Relaxed structures from a DFT study of CHCH2OH adsorbed on Ru(0001)

They can include metastable forms and reference structures, such as a clean host or a free molecule. Learned potentials proposed many of the starting structures, and made any amorphous part.

A slab (C2H4ORu64), relaxed in rev-vdW-DF2 with the first 32 atoms held:
71
Lattice="10.8425 0 0 -5.4212 9.3898 0 0 0 22.5" pbc="T T F"
Ru 0 1.565 6
Ru 2.711 1.565 6
Ru 5.421 1.565 6
Ru 8.132 1.565 6
Ru -1.355 3.912 6
Ru 1.355 3.912 6
Ru 4.066 3.912 6
Ru 6.777 3.912 6
Ru -2.711 6.26 6
Ru 0 6.26 6
Ru 2.711 6.26 6
Ru 5.421 6.26 6
Ru -4.066 8.607 6
Ru -1.355 8.607 6
Ru 1.355 8.607 6
Ru 4.066 8.607 6
Ru 1.355 0.783 8.138
Ru 4.066 0.783 8.138
Ru 6.777 0.783 8.138
Ru 9.487 0.783 8.138
Ru 0 3.13 8.138
Ru 2.711 3.13 8.138
Ru 5.421 3.13 8.138
Ru 8.132 3.13 8.138
Ru -1.355 5.477 8.138
Ru 1.355 5.477 8.138
Ru 4.066 5.477 8.138
Ru 6.777 5.477 8.138
Ru -2.711 7.825 8.138
Ru 0 7.825 8.138
Ru 2.711 7.825 8.138
Ru 5.421 7.825 8.138
Ru -2.712 6.261 10.237
Ru -1.346 8.604 10.25
Ru 0.004 1.562 10.27
Ru 2.718 1.559 10.266
Ru 5.429 1.562 10.263
Ru 8.143 1.554 10.273
Ru -1.347 3.917 10.289
Ru 1.362 3.908 10.269
Ru 4.075 3.911 10.27
Ru 6.786 3.908 10.252
Ru 0 6.251 10.288
Ru 2.716 6.257 10.271
Ru 5.426 6.254 10.274
Ru -4.06 8.605 10.277
Ru 1.372 8.602 10.275
Ru 4.063 8.607 10.28
Ru 1.371 0.804 12.331
Ru 4.057 0.752 12.328
Ru 6.77 0.787 12.33
Ru 9.493 0.798 12.335
Ru 0.007 3.121 12.337
Ru 2.713 3.127 12.331
Ru 8.139 3.088 12.329
Ru 5.445 3.154 12.328
Ru 1.362 5.474 12.335
Ru 4.057 5.455 12.334
Ru 0.039 7.84 12.328
Ru 2.698 7.815 12.334
Ru 6.724 5.431 12.363
Ru -1.369 5.484 12.376
Ru 5.423 7.818 12.373
Ru -2.69 7.895 12.367
C -2.967 6.415 13.788
H -2.035 5.864 14.217
O 5.926 7.68 14.648
H -4.608 8.611 14.707
C -3.786 6.819 15.007
H 6.603 5.939 15.49
H -3.172 7.356 15.749

A slab (C2H4ORu64), relaxed in rev-vdW-DF2 with the first 32 atoms held:
71
Lattice="10.8425 0 0 -5.4212 9.3898 0 0 0 22.5" pbc="T T F"
Ru 0 1.565 6
Ru 2.711 1.565 6
Ru 5.421 1.565 6
Ru 8.132 1.565 6
Ru -1.355 3.912 6
Ru 1.355 3.912 6
Ru 4.066 3.912 6
Ru 6.777 3.912 6
Ru -2.711 6.26 6
Ru 0 6.26 6
Ru 2.711 6.26 6
Ru 5.421 6.26 6
Ru -4.066 8.607 6
Ru -1.355 8.607 6
Ru 1.355 8.607 6
Ru 4.066 8.607 6
Ru 1.355 0.783 8.138
Ru 4.066 0.783 8.138
Ru 6.777 0.783 8.138
Ru 9.487 0.783 8.138
Ru 0 3.13 8.138
Ru 2.711 3.13 8.138
Ru 5.421 3.13 8.138
Ru 8.132 3.13 8.138
Ru -1.355 5.477 8.138
Ru 1.355 5.477 8.138
Ru 4.066 5.477 8.138
Ru 6.777 5.477 8.138
Ru -2.711 7.825 8.138
Ru 0 7.825 8.138
Ru 2.711 7.825 8.138
Ru 5.421 7.825 8.138
Ru 2.722 1.553 10.234
Ru 0.002 6.265 10.233
Ru 0.011 1.564 10.278
Ru 5.426 1.562 10.269
Ru 8.145 1.564 10.263
Ru -1.346 3.912 10.278
Ru 1.366 3.912 10.264
Ru 4.072 3.902 10.268
Ru 6.788 3.91 10.275
Ru -2.705 6.254 10.273
Ru 2.709 6.26 10.27
Ru 5.435 6.259 10.29
Ru -4.061 8.603 10.268
Ru -1.343 8.605 10.273
Ru 1.362 8.601 10.267
Ru 4.077 8.607 10.274
Ru 1.372 0.76 12.321
Ru 4.062 0.799 12.328
Ru 6.785 0.785 12.332
Ru 9.485 0.77 12.333
Ru 5.454 3.111 12.334
Ru 8.124 3.127 12.332
Ru -1.357 5.493 12.324
Ru 4.072 5.478 12.344
Ru 6.809 5.478 12.336
Ru -2.7 7.832 12.333
Ru 0.015 7.809 12.328
Ru 5.441 7.847 12.337
Ru 2.717 7.859 12.333
Ru -0.003 3.132 12.371
Ru 2.752 3.158 12.375
Ru 1.403 5.488 12.372
C 2.359 4.482 13.939
H 3.238 5.006 14.417
O 0.338 3.201 14.596
H 0.568 2.257 14.727
C 1.467 4.018 15.067
H 1.002 4.872 15.585
H 2.025 3.417 15.807

A slab (C2H4ORu64), relaxed in rev-vdW-DF2 with the first 32 atoms held:
71
Lattice="10.8425 0 0 -5.4212 9.3898 0 0 0 22.5" pbc="T T F"
Ru 0 1.565 6
Ru 2.711 1.565 6
Ru 5.421 1.565 6
Ru 8.132 1.565 6
Ru -1.355 3.912 6
Ru 1.355 3.912 6
Ru 4.066 3.912 6
Ru 6.777 3.912 6
Ru -2.711 6.26 6
Ru 0 6.26 6
Ru 2.711 6.26 6
Ru 5.421 6.26 6
Ru -4.066 8.607 6
Ru -1.355 8.607 6
Ru 1.355 8.607 6
Ru 4.066 8.607 6
Ru 1.355 0.783 8.138
Ru 4.066 0.783 8.138
Ru 6.777 0.783 8.138
Ru 9.487 0.783 8.138
Ru 0 3.13 8.138
Ru 2.711 3.13 8.138
Ru 5.421 3.13 8.138
Ru 8.132 3.13 8.138
Ru -1.355 5.477 8.138
Ru 1.355 5.477 8.138
Ru 4.066 5.477 8.138
Ru 6.777 5.477 8.138
Ru -2.711 7.825 8.138
Ru 0 7.825 8.138
Ru 2.711 7.825 8.138
Ru 5.421 7.825 8.138
Ru 6.781 3.913 10.235
Ru 0.005 1.557 10.266
Ru 2.72 1.563 10.263
Ru 5.431 1.56 10.276
Ru 8.139 1.57 10.287
Ru -1.357 3.907 10.279
Ru 1.362 3.907 10.273
Ru 4.069 3.904 10.277
Ru -2.701 6.258 10.25
Ru 0.018 6.255 10.274
Ru 2.711 6.256 10.281
Ru 5.434 6.253 10.277
Ru -4.062 8.601 10.264
Ru -1.35 8.609 10.269
Ru 1.365 8.602 10.276
Ru 4.07 8.603 10.269
Ru 6.784 0.73 12.334
Ru 1.356 0.777 12.327
Ru 4.067 0.766 12.328
Ru 9.489 0.777 12.334
Ru -0.006 3.127 12.326
Ru 2.671 3.107 12.322
Ru -1.311 5.499 12.322
Ru 1.348 5.464 12.332
Ru -2.717 7.807 12.329
Ru -0.003 7.829 12.329
Ru 2.719 7.836 12.329
Ru 5.435 7.832 12.334
Ru 5.369 3.066 12.411
Ru 8.152 3.102 12.373
Ru 4.052 5.481 12.364
Ru 6.807 5.585 12.375
C 6.692 4.083 13.738
H 7.641 3.676 14.248
H 4.755 3.096 14.283
C 5.486 3.942 14.627
O 4.625 5.108 14.635
H 5.214 5.898 14.702
H 5.728 3.631 15.658

A slab (C2H4ORu64), relaxed in rev-vdW-DF2 with the first 32 atoms held:
71
Lattice="10.8425 0 0 -5.4212 9.3898 0 0 0 22.5" pbc="T T F"
Ru 0 1.565 6
Ru 2.711 1.565 6
Ru 5.421 1.565 6
Ru 8.132 1.565 6
Ru -1.355 3.912 6
Ru 1.355 3.912 6
Ru 4.066 3.912 6
Ru 6.777 3.912 6
Ru -2.711 6.26 6
Ru 0 6.26 6
Ru 2.711 6.26 6
Ru 5.421 6.26 6
Ru -4.066 8.607 6
Ru -1.355 8.607 6
Ru 1.355 8.607 6
Ru 4.066 8.607 6
Ru 1.355 0.783 8.138
Ru 4.066 0.783 8.138
Ru 6.777 0.783 8.138
Ru 9.487 0.783 8.138
Ru 0 3.13 8.138
Ru 2.711 3.13 8.138
Ru 5.421 3.13 8.138
Ru 8.132 3.13 8.138
Ru -1.355 5.477 8.138
Ru 1.355 5.477 8.138
Ru 4.066 5.477 8.138
Ru 6.777 5.477 8.138
Ru -2.711 7.825 8.138
Ru 0 7.825 8.138
Ru 2.711 7.825 8.138
Ru 5.421 7.825 8.138
Ru 1.371 3.916 10.235
Ru 0 1.559 10.274
Ru 2.712 1.567 10.267
Ru 5.425 1.56 10.269
Ru 8.137 1.56 10.268
Ru -1.354 3.905 10.276
Ru 4.067 3.911 10.275
Ru 6.788 3.907 10.274
Ru 0.015 6.25 10.266
Ru -2.711 6.26 10.271
Ru 2.713 6.252 10.273
Ru 5.436 6.26 10.27
Ru -4.058 8.598 10.271
Ru -1.349 8.6 10.27
Ru 1.36 8.601 10.268
Ru 4.073 8.606 10.275
Ru 1.356 0.738 12.33
Ru 4.055 0.804 12.334
Ru 6.775 0.779 12.331
Ru 9.485 0.774 12.333
Ru 5.413 3.128 12.333
Ru 8.129 3.126 12.333
Ru -1.386 5.492 12.327
Ru 4.103 5.497 12.329
Ru 6.781 5.465 12.334
Ru -2.696 7.831 12.333
Ru 0.013 7.797 12.334
Ru 2.707 7.813 12.335
Ru 5.42 7.828 12.332
Ru -0.007 3.125 12.357
Ru 2.758 3.093 12.395
Ru 1.355 5.528 12.412
C 1.448 3.955 13.762
H 0.419 3.333 14.069
C 1.952 4.15 15.197
H 2.897 4.723 15.161
H 2.718 2.362 15.35
H 1.219 4.73 15.782
O 2.105 2.913 15.877

A slab (C2H4ORu64), relaxed in rev-vdW-DF2 with the first 32 atoms held:
71
Lattice="10.8425 0 0 -5.4212 9.3898 0 0 0 22.5" pbc="T T F"
Ru 0 1.565 6
Ru 2.711 1.565 6
Ru 5.421 1.565 6
Ru 8.132 1.565 6
Ru -1.355 3.912 6
Ru 1.355 3.912 6
Ru 4.066 3.912 6
Ru 6.777 3.912 6
Ru -2.711 6.26 6
Ru 0 6.26 6
Ru 2.711 6.26 6
Ru 5.421 6.26 6
Ru -4.066 8.607 6
Ru -1.355 8.607 6
Ru 1.355 8.607 6
Ru 4.066 8.607 6
Ru 1.355 0.783 8.138
Ru 4.066 0.783 8.138
Ru 6.777 0.783 8.138
Ru 9.487 0.783 8.138
Ru 0 3.13 8.138
Ru 2.711 3.13 8.138
Ru 5.421 3.13 8.138
Ru 8.132 3.13 8.138
Ru -1.355 5.477 8.138
Ru 1.355 5.477 8.138
Ru 4.066 5.477 8.138
Ru 6.777 5.477 8.138
Ru -2.711 7.825 8.138
Ru 0 7.825 8.138
Ru 2.711 7.825 8.138
Ru 5.421 7.825 8.138
Ru -0.001 6.249 10.234
Ru 0.009 1.552 10.271
Ru 2.722 1.562 10.276
Ru 5.432 1.559 10.262
Ru 8.135 1.561 10.275
Ru -1.348 3.916 10.264
Ru 1.362 3.907 10.272
Ru 4.076 3.91 10.266
Ru 6.785 3.911 10.266
Ru -2.689 6.25 10.27
Ru 2.718 6.254 10.28
Ru 5.43 6.256 10.271
Ru -4.063 8.608 10.268
Ru -1.346 8.602 10.283
Ru 1.361 8.602 10.276
Ru 4.071 8.603 10.274
Ru 1.372 0.781 12.331
Ru 4.06 0.806 12.328
Ru 6.793 0.798 12.33
Ru 9.483 0.782 12.33
Ru -0.004 3.079 12.323
Ru 2.713 3.127 12.325
Ru 5.427 3.127 12.33
Ru 8.142 3.149 12.335
Ru 4.08 5.476 12.33
Ru 6.803 5.481 12.334
Ru -2.755 7.846 12.324
Ru 2.757 7.848 12.335
Ru 5.424 7.813 12.328
Ru -1.414 5.434 12.423
Ru 1.418 5.457 12.359
Ru 0.011 7.884 12.435
C -0.029 6.189 13.727
H 0.831 5.459 14.132
H -0.329 8.341 14.193
C -0.154 7.263 14.75
H -1.104 7.211 15.312
O 0.983 7.356 15.566
H 0.89 8.118 16.165
